Relaxed structures: Pca21 HfO2(110) on I-43d Bi4Si3O12(110)

2 cells of HfO2(110) on 1 of Bi4Si3O12(110), with [1-11] along [1-1-1]; the film is strained by +1.6% and +0.0% in the plane and −0.3% along its normal. The learned potential PET-MAD placed the film on the substrate, for up to three pairs of terminations. DFT then relaxed up to 6 Å on each side of the interface, with the rest of the substrate held and the rest of the film rigid, and the same atoms of each slab alone.

The interface (20 Bi, 40 Hf, 140 O and 15 Si atoms), relaxed in r2SCAN+rVV10:
215
Lattice="8.8671 0 0 -2.9557 8.3599 0 0 0 50.4" pbc="T T F"
O -1.236 4.658 7.113
Bi 5.412 4.82 7.828
O 4.098 3.221 8.072
O -0.188 2.297 8.256
Si -0.736 3.811 8.387
Bi 0.673 7.048 8.729
O 4.181 0.701 8.98
O 6.651 3.698 9.152
O 4.493 8.1 9.227
Si 3.809 2.229 9.327
O 0.283 4.697 9.334
Bi 0.358 1.004 9.775
O 2.231 2.367 9.764
O 2.39 6.398 9.756
O 4.858 5.55 9.909
Si 3.929 6.907 10.132
O -0.508 7.369 10.447
O 4.603 2.641 10.713
Bi 1.614 4.24 11.014
Bi 6.086 4.132 11.3
O 0.068 2.558 11.513
O 3.819 7.352 11.696
Si -0.735 6.8 11.966
Bi 4.887 0.674 12.232
O 0.095 5.418 12.205
O 6.554 6.495 12.172
O 6.561 2.07 12.504
O 4.516 4.595 12.756
Si -0.73 2.074 12.893
O -0.198 7.901 13.045
O -0.198 0.612 13.31
Bi 4.912 6.947 13.521
O 3.863 2.047 13.591
O 2.121 4.018 13.56
Si 3.695 3.657 13.789
O 2.758 8.207 14.105
O -0.571 3.067 14.179
Bi 1.957 0.736 14.694
Bi 0.479 4.916 14.694
O -2.049 7.246 15.208
O 4.236 4.027 15.282
Si 2.217 7.837 15.599
O 2.385 6.227 15.797
O 0.643 8.198 15.827
Bi 6.39 2.767 15.866
O -1.676 4.792 16.077
O 1.28 3.721 16.342
Si -2.217 6.27 16.504
O 6.037 0.357 16.665
O 5.076 6.287 16.93
Bi 3.434 4.857 17.141
O 1.604 1.249 17.18
O 8.032 2.234 17.21
Si 0.739 2.612 17.409
O 5.34 3.246 17.725
O -1.352 6.754 17.799
Bi 2.997 0 18.314
Bi 7.431 0 18.314
O 3.081 6.754 18.828
O 0.907 3.246 18.902
Si 5.172 2.612 19.219
O 6.037 1.249 19.447
O 3.599 2.234 19.417
Bi -0.999 4.857 19.486
O 0.643 6.287 19.697
O 1.789 0.288 20.097
Si 2.216 6.256 20.103
O 5.76 3.673 20.314
O 2.814 4.812 20.519
O 6.478 6.245 20.451
O 8.166 0.191 20.739
Bi 1.95 2.789 20.786
Si -2.216 7.789 21.006
O 2.298 7.249 21.401
O -0.056 4.301 21.756
Bi 6.429 0.897 21.894
Bi 4.954 4.936 21.853
O 3.998 2.983 22.486
O -1.743 7.632 22.544
O 1.774 1.807 22.999
Bi 0.845 6.757 23.044
O 6.555 4.35 23.11
O 4.478 7.765 23.107
O 7.956 2.15 23.189
Si -0.779 3.814 23.184
O 4.144 0.495 23.281
Si 3.31 1.887 23.491
Bi 0.377 0.606 24.143
O 2.596 6.146 24.09
Si 3.792 7.157 24.48
O -0.097 4.347 24.578
O 3.207 2.339 25.024
O 6.309 0.139 25.226
O 5.064 6.367 25.154
Bi 4.959 4.003 25.255
O 6.58 4.517 26.598
O 0.25 0.245 26.668
O 3.43 4.433 26.67
O 3.718 0.339 26.775
Hf -0.134 4.594 26.772
O -0.865 6.539 26.81
O 5.124 2.444 26.916
Hf 5.761 0.423 27.121
Hf 3 2.307 27.111
Hf 5.949 6.63 27.106
O 0.977 2.853 27.209
O 3.906 7.072 27.536
O 1.259 5.754 27.79
O 7.151 1.671 28.009
Hf 0.041 7.522 28.384
Hf 0.186 1.212 28.5
Hf 6.021 3.421 28.537
Hf 3.127 5.404 28.541
O -0.902 4.222 28.711
O 2.353 1.183 28.787
O 5.354 5.389 28.773
O 3.726 3.34 28.873
O -2.162 7.549 28.874
O 1.967 8.258 28.932
O 0.61 2.454 30.214
O 0.063 6.601 30.247
O 5.98 2.429 30.283
O 3.595 6.584 30.264
O 7.91 0.408 30.378
O 1.993 4.607 30.36
Hf 2.738 2.486 30.526
Hf 5.699 6.676 30.524
Hf -0.097 4.516 30.613
Hf 5.819 0.306 30.678
O 3.804 0.868 31.15
O 6.747 5.001 31.072
O 4.054 3.805 31.598
O -1.853 7.978 31.606
Hf -0.068 1.339 32.073
Hf 2.887 5.519 32.073
Hf 5.944 3.36 32.199
Hf 0.032 7.54 32.199
O -0.703 3.348 32.334
O 2.253 7.528 32.334
O 1.863 2.204 32.423
O 4.819 6.384 32.423
O 6.588 1.329 32.457
O 0.677 5.508 32.457
O -0.058 0.424 33.889
O 3.451 0.41 33.858
O 2.897 4.604 33.889
O 6.406 4.59 33.858
O 4.829 2.571 33.979
O -1.082 6.751 33.979
Hf 5.575 0.481 34.115
Hf -0.336 4.661 34.115
Hf 2.72 2.504 34.24
Hf 5.676 6.684 34.24
O 0.709 3.019 34.718
O 3.665 7.199 34.718
O 6.888 1.79 35.197
O 0.976 5.97 35.197
Hf 5.723 3.514 35.68
Hf -0.188 7.694 35.68
Hf -0.088 1.355 35.805
Hf 2.868 5.535 35.805
O 2.133 1.343 35.941
O 5.088 5.523 35.941
O 4.699 0.198 36.03
O -1.212 4.378 36.03
O 3.513 3.503 36.063
O -2.399 7.683 36.063
O 0.375 2.585 37.464
O 5.733 2.599 37.495
O -0.178 6.779 37.495
O 3.331 6.765 37.464
O 7.665 0.566 37.586
O 1.754 4.746 37.586
Hf 2.499 2.655 37.721
Hf 5.455 6.835 37.721
Hf 5.556 0.498 37.846
Hf -0.356 4.678 37.846
O 3.545 1.014 38.325
O 6.501 5.194 38.325
O 3.805 3.966 38.81
O -2.107 8.146 38.81
Hf -0.316 1.543 39.236
Hf 2.64 5.723 39.236
Hf 5.708 3.496 39.381
Hf -0.204 7.676 39.381
O -0.952 3.524 39.544
O 2.004 7.704 39.544
O 6.36 1.496 39.698
O 1.627 2.373 39.654
O 0.449 5.676 39.698
O 4.583 6.553 39.654
O 3.166 0.566 41.052
O 8.495 0.59 41.06
O 6.122 4.746 41.052
O 2.584 4.77 41.06
O 4.616 2.704 41.175
O -1.296 6.883 41.175
Hf 5.313 0.637 41.5
Hf 2.507 2.643 41.518
Hf -0.599 4.817 41.5
Hf 5.463 6.823 41.518
O 0.466 3.145 41.914
O 3.421 7.325 41.914
Hf -0.248 1.427 42.808
O 6.571 1.828 42.755
Hf 5.484 3.759 42.774
Hf 2.708 5.607 42.808
O 0.659 6.008 42.755
Hf -0.427 7.939 42.774
O 1.842 1.491 43.072
O 4.797 5.671 43.072
O 4.35 0.205 43.223
O 7.306 4.385 43.223
O 3.312 3.72 43.26
O -2.599 7.9 43.26

The strained slab of Pca21 HfO2(110) alone (40 Hf and 80 O atoms), relaxed in r2SCAN+rVV10:
120
Lattice="8.8671 0 0 -2.9557 8.3599 0 0 0 30.24" pbc="T T F"
O 3.728 0.29 6.827
O 6.683 4.47 6.827
O 0.05 0.106 6.862
O 3.006 4.286 6.862
O 5.058 2.352 7.02
O -0.853 6.532 7.02
Hf 5.708 0.36 7.274
Hf 3.032 2.361 7.311
Hf -0.203 4.54 7.274
Hf 5.988 6.541 7.311
O 0.846 2.741 7.36
O 3.802 6.921 7.36
O 7.077 1.603 8.169
O 1.166 5.783 8.169
Hf 0.139 1.156 8.59
Hf 5.929 3.361 8.565
Hf 3.095 5.336 8.59
Hf 0.017 7.54 8.565
O 2.33 1.186 8.913
O 5.286 5.366 8.913
O 3.745 3.298 9.035
O -0.959 4.152 9.022
O -2.166 7.478 9.035
O 1.996 8.332 9.022
O 0.599 2.427 10.384
O 5.968 2.443 10.432
O 0.057 6.623 10.432
O 3.554 6.607 10.384
O 7.901 0.391 10.54
O 1.989 4.571 10.54
Hf 2.705 2.477 10.7
Hf 5.661 6.657 10.7
Hf 5.822 0.327 10.844
Hf -0.09 4.507 10.844
O 3.788 0.852 11.282
O 6.744 5.032 11.282
O 4.038 3.798 11.769
O -1.873 7.979 11.769
Hf -0.082 1.337 12.233
Hf 2.874 5.517 12.233
Hf 5.93 3.358 12.358
Hf 0.019 7.538 12.358
O -0.717 3.346 12.494
O 2.239 7.526 12.494
O 6.575 1.327 12.616
O 1.85 2.202 12.583
O 0.663 5.507 12.616
O 4.805 6.382 12.583
O -0.072 0.423 14.048
O 3.437 0.408 14.017
O 2.884 4.603 14.048
O 6.393 4.588 14.017
O 4.816 2.569 14.139
O -1.096 6.749 14.139
Hf 5.562 0.479 14.275
Hf -0.35 4.659 14.275
Hf 2.707 2.502 14.4
Hf 5.662 6.682 14.4
O 0.696 3.017 14.878
O 3.651 7.197 14.878
O 6.874 1.788 15.356
O 0.963 5.968 15.356
Hf 5.71 3.512 15.839
Hf -0.202 7.692 15.839
Hf -0.101 1.353 15.964
Hf 2.854 5.533 15.964
O 2.119 1.341 16.1
O 5.075 5.521 16.1
O 4.685 0.197 16.189
O 3.499 3.502 16.223
O -1.226 4.377 16.189
O -2.412 7.681 16.223
O 0.362 2.583 17.624
O 3.317 6.763 17.624
O 7.652 0.564 17.745
O 5.72 2.597 17.655
O 1.74 4.744 17.745
O -0.192 6.777 17.655
Hf 2.486 2.654 17.881
Hf 5.442 6.834 17.881
Hf 5.542 0.497 18.006
Hf -0.369 4.677 18.006
O 3.531 1.012 18.484
O 6.487 5.192 18.484
O 3.791 3.964 18.97
O -2.12 8.144 18.97
Hf -0.329 1.541 19.395
Hf 2.627 5.721 19.395
Hf 5.694 3.494 19.541
Hf -0.217 7.674 19.541
O -0.965 3.522 19.704
O 1.99 7.702 19.704
O 1.614 2.372 19.814
O 4.569 6.552 19.814
O 6.346 1.494 19.857
O 0.435 5.674 19.857
O 3.152 0.564 21.212
O 8.482 0.588 21.22
O 6.108 4.744 21.212
O 2.571 4.768 21.22
O 4.602 2.702 21.335
O -1.309 6.882 21.335
Hf 5.299 0.635 21.66
Hf 2.494 2.641 21.678
Hf -0.612 4.815 21.66
Hf 5.45 6.821 21.678
O 0.452 3.143 22.074
O 3.408 7.323 22.074
O 6.557 1.827 22.914
Hf 5.471 3.757 22.934
O 0.646 6.007 22.914
Hf -0.441 7.937 22.934
Hf -0.261 1.425 22.967
Hf 2.695 5.605 22.967
O 1.828 1.49 23.231
O 4.784 5.67 23.231
O 4.337 0.203 23.383
O 3.299 3.718 23.42
O 7.292 4.383 23.383
O -2.612 7.898 23.42

The interface (20 Bi, 40 Hf, 140 O and 15 Si atoms), relaxed in r2SCAN+rVV10:
215
Lattice="8.8671 0 0 -2.9557 8.3599 0 0 0 50.4" pbc="T T F"
O -1.236 4.658 6.662
Bi 5.412 4.82 7.377
O 4.098 3.221 7.621
O -0.188 2.297 7.805
Si -0.736 3.811 7.936
Bi 0.673 7.048 8.278
O 4.181 0.701 8.529
O 6.651 3.698 8.701
O 4.493 8.1 8.777
Si 3.809 2.229 8.877
O 0.283 4.697 8.883
Bi 0.358 1.004 9.325
O 2.231 2.367 9.313
O 2.39 6.398 9.305
O 4.858 5.55 9.458
Si 3.929 6.907 9.681
O -0.508 7.369 9.996
O 4.603 2.641 10.263
Bi 1.614 4.24 10.564
Bi 6.086 4.132 10.849
O 0.068 2.558 11.062
O 3.819 7.352 11.245
Si -0.735 6.8 11.516
O 6.554 6.495 11.721
Bi 4.887 0.674 11.781
O 0.095 5.418 11.754
O 6.561 2.07 12.053
O 4.516 4.595 12.306
Si -0.73 2.074 12.443
O -0.198 7.901 12.595
O -0.198 0.612 12.86
O 3.863 2.047 13.14
O 2.121 4.018 13.109
Bi 4.912 6.947 13.07
Si 3.695 3.657 13.338
O -0.571 3.067 13.728
O 2.758 8.207 13.655
Bi 1.957 0.736 14.243
Bi 0.479 4.916 14.243
O 4.236 4.027 14.831
O -2.049 7.246 14.758
Si 2.217 7.837 15.148
O 2.385 6.227 15.346
Bi 6.39 2.767 15.416
O 0.643 8.198 15.376
O -1.676 4.792 15.626
O 1.28 3.721 15.891
Si -2.217 6.27 16.053
O 6.037 0.357 16.215
O 5.076 6.287 16.48
O 1.604 1.249 16.73
Bi 3.434 4.857 16.69
O 8.032 2.234 16.76
Si 0.739 2.612 16.958
O 5.34 3.246 17.275
O -1.352 6.754 17.348
Bi 2.997 0 17.863
Bi 7.431 0 17.863
O 3.081 6.754 18.378
O 0.907 3.246 18.451
Si 5.172 2.612 18.768
O 6.037 1.249 18.996
O 3.599 2.234 18.966
Bi -0.999 4.857 19.036
O 0.643 6.287 19.246
O 1.646 0.312 19.544
Si 2.21 6.319 19.696
O 5.694 3.689 19.866
O 2.765 4.878 20.212
Bi 1.944 2.769 20.308
O 5.153 8.15 20.422
O -2.004 6.17 20.451
Si -2.131 7.782 20.64
O -0.26 3.838 20.797
O 2.264 7.446 20.929
Bi 6.492 0.902 21.425
Bi 4.955 4.741 21.616
O 3.665 2.968 21.944
O -1.525 8.185 22.119
Si -0.53 3.779 22.403
O 6.734 3.819 22.732
O -0.077 2.258 22.836
O 3.189 5.907 22.971
Bi 1.225 6.833 22.987
O 4.826 0.954 23.082
O 0.387 4.871 23.15
O 4.466 8.241 23.187
Si 3.878 2.229 23.387
Bi 0.623 0.602 23.909
Si 3.975 6.894 23.994
O 2.598 1.796 24.322
O 4.544 3.45 24.265
O 5.353 6.345 24.622
O 2.725 7.288 24.963
Bi 6.339 2.919 25.103
O -1.194 4.955 25.839
O 5.003 1.406 26.058
Hf 2.936 1.931 26.506
Hf 5.822 5.965 26.566
O 7.994 0.034 26.707
O 0.803 2.034 26.744
Hf 0.241 4.015 26.847
O 5.521 3.965 26.848
O 2.262 4.103 26.797
Hf 3.057 8.126 26.791
O -0.232 8.335 26.83
O 3.907 6.172 27.121
O -1.007 3.135 28.22
O 3.768 2.248 28.334
O -2.097 6.476 28.253
O 1.939 7.307 28.273
Hf -0.299 1.094 28.411
O 0.428 5.321 28.411
O 6.343 1.117 28.497
Hf 2.712 5.268 28.492
Hf -0.223 7.4 28.605
Hf 5.677 3.1 28.732
O 1.554 0.683 29.157
O 4.557 4.782 29.242
O 1.807 3.592 29.587
O 4.813 7.776 29.587
Hf -0.158 4.139 30.143
Hf 2.796 8.305 30.147
Hf 2.877 2.001 30.233
Hf 5.862 6.183 30.235
O -0.354 2.047 30.438
O 6.623 4.072 30.387
O 0.685 8.274 30.361
O 5.009 2.064 30.517
O 2.622 6.215 30.45
O -0.9 6.256 30.48
O 6.62 0.287 31.921
O 1.892 1.163 31.89
O 0.709 4.467 31.921
O 4.847 5.343 31.89
O 3.269 3.323 32.012
O -2.642 7.503 32.012
Hf 5.489 3.317 32.148
Hf -0.422 7.497 32.148
Hf -0.326 1.154 32.273
Hf 2.63 5.334 32.273
O 7.385 2.878 32.751
O 1.474 7.058 32.751
O 4.692 1.642 33.229
O -1.22 5.822 33.229
Hf 2.679 2.166 33.712
Hf 5.634 6.346 33.712
Hf 5.733 0.004 33.837
Hf -0.178 4.184 33.837
O 0.573 2.095 33.973
O 3.529 6.275 33.973
O 2.507 0.057 34.062
O 7.863 0.073 34.095
O 5.463 4.237 34.062
O 1.952 4.253 34.095
O 3.544 2.462 35.528
O 7.683 3.338 35.497
O 6.5 6.641 35.528
O 1.772 7.518 35.497
O 6.105 1.318 35.618
O 0.194 5.498 35.618
Hf 8.325 1.311 35.754
Hf 2.413 5.491 35.754
Hf 5.466 3.329 35.879
Hf -0.446 7.509 35.879
O 1.354 0.873 36.357
O 4.31 5.053 36.357
O 1.616 3.817 36.836
O 4.572 7.997 36.836
Hf 5.514 0.161 37.318
Hf -0.397 4.341 37.318
Hf 2.657 2.179 37.444
Hf 5.613 6.359 37.444
O 3.409 0.09 37.58
O 6.364 4.27 37.58
O -0.569 2.232 37.669
O 4.787 2.248 37.702
O -1.124 6.428 37.702
O 2.387 6.412 37.669
O 1.659 1.32 39.105
O 4.615 5.5 39.105
O 6.368 0.447 39.151
O 3.019 3.499 39.219
O 0.456 4.628 39.151
O 5.975 7.679 39.219
Hf 5.252 3.464 39.337
Hf -0.66 7.644 39.337
Hf 8.241 1.322 39.456
Hf 2.33 5.502 39.456
O 7.102 3.028 40.023
O 1.19 7.208 40.023
O 4.43 1.78 40.419
O -1.481 5.96 40.419
Hf 2.437 2.333 40.907
Hf 5.393 6.513 40.907
Hf 5.449 0.221 41.238
O 0.314 2.271 41.183
Hf -0.462 4.401 41.238
O 3.269 6.451 41.183
O 2.161 0.197 41.277
O 5.116 4.377 41.277
O 7.62 0.204 41.354
O 1.708 4.384 41.354
O 3.298 2.459 42.69
O 6.253 6.639 42.69
O 5.976 1.552 42.834
Hf 8.069 1.594 42.79
O 0.065 5.732 42.834
Hf 2.158 5.774 42.79
O 7.509 3.526 42.864
O 1.598 7.706 42.864
Hf 4.935 3.448 42.962
Hf -0.977 7.628 42.962
O 0.755 0.737 43.73
O 3.71 4.917 43.73

The strained slab of Pca21 HfO2(110) alone (40 Hf and 80 O atoms), relaxed in r2SCAN+rVV10:
120
Lattice="8.8671 0 0 -2.9557 8.3599 0 0 0 32" pbc="T T F"
O 4.758 1.036 7.091
O -1.153 5.216 7.091
Hf 2.977 1.729 7.844
Hf 5.932 5.909 7.844
O 0.825 2.046 7.984
Hf 0.178 4.035 8.018
O 2.198 4.125 7.96
O 3.781 6.226 7.984
Hf 3.134 8.215 8.018
O 5.153 8.305 7.96
O 5.517 4.035 8.129
O -0.395 8.215 8.129
O -0.986 3.161 9.449
O 1.97 7.341 9.449
O 3.796 2.168 9.538
O -2.116 6.348 9.538
Hf -0.236 1.113 9.573
O 6.363 1.136 9.617
O 0.452 5.316 9.617
Hf 2.72 5.293 9.573
Hf 5.711 3.158 9.89
Hf -0.201 7.338 9.89
O 1.559 0.655 10.41
O 4.515 4.835 10.41
O 1.84 3.591 10.771
O 4.796 7.771 10.77
Hf -0.14 4.123 11.342
Hf 2.815 8.303 11.342
Hf 2.879 2.005 11.465
Hf 5.834 6.185 11.465
O -0.348 2.049 11.649
O 6.613 4.093 11.588
O 2.607 6.229 11.649
O 0.702 8.273 11.588
O 5.015 2.077 11.705
O -0.896 6.257 11.705
O 6.615 0.287 13.13
O 1.886 1.163 13.099
O 0.703 4.466 13.13
O 4.842 5.343 13.099
O 3.264 3.323 13.22
O -2.647 7.503 13.22
Hf 5.484 3.316 13.356
Hf -0.427 7.496 13.356
Hf -0.331 1.154 13.481
Hf 2.625 5.334 13.481
O 7.38 2.878 13.959
O 1.469 7.058 13.959
O 4.687 1.642 14.438
O -1.225 5.822 14.438
Hf 2.674 2.166 14.921
Hf 5.629 6.346 14.921
Hf 5.728 0.004 15.046
Hf -0.183 4.184 15.046
O 0.568 2.095 15.182
O 3.524 6.275 15.182
O 2.502 0.057 15.271
O 7.858 0.073 15.304
O 5.458 4.237 15.271
O 1.946 4.253 15.304
O 3.539 2.461 16.736
O 7.678 3.338 16.705
O 6.495 6.641 16.736
O 1.767 7.518 16.705
O 6.1 1.317 16.826
O 0.189 5.497 16.826
Hf 8.32 1.311 16.962
Hf 2.408 5.491 16.962
Hf 5.461 3.329 17.087
Hf -0.451 7.509 17.087
O 1.349 0.873 17.566
O 4.304 5.053 17.566
O 1.611 3.817 18.044
O 4.567 7.997 18.044
Hf 5.509 0.161 18.527
Hf -0.402 4.341 18.527
Hf 2.652 2.179 18.652
Hf 5.608 6.359 18.652
O 3.404 0.09 18.788
O 6.359 4.269 18.788
O -0.574 2.232 18.877
O 4.782 2.248 18.91
O -1.129 6.428 18.91
O 2.382 6.412 18.877
O 1.654 1.319 20.314
O 4.61 5.499 20.314
O 6.363 0.447 20.36
O 3.014 3.498 20.427
O 0.451 4.627 20.36
O 5.97 7.678 20.427
Hf 5.246 3.464 20.545
Hf -0.665 7.644 20.545
Hf 8.236 1.322 20.665
Hf 2.325 5.502 20.665
O 7.096 3.028 21.231
O 1.185 7.208 21.231
O 4.425 1.78 21.627
O -1.486 5.96 21.627
Hf 2.432 2.333 22.115
Hf 5.387 6.512 22.115
Hf 5.444 0.221 22.446
O 0.309 2.271 22.391
Hf -0.467 4.401 22.446
O 3.264 6.451 22.391
O 2.155 0.197 22.485
O 5.111 4.377 22.485
O 7.615 0.204 22.563
O 1.703 4.384 22.563
O 3.293 2.459 23.898
O 6.248 6.639 23.898
O 5.971 1.552 24.042
Hf 8.064 1.593 23.999
O 0.06 5.731 24.042
Hf 2.153 5.774 23.999
O 7.504 3.526 24.073
O 1.592 7.706 24.073
Hf 4.93 3.448 24.171
Hf -0.982 7.628 24.171
O 0.75 0.737 24.938
O 3.705 4.917 24.938
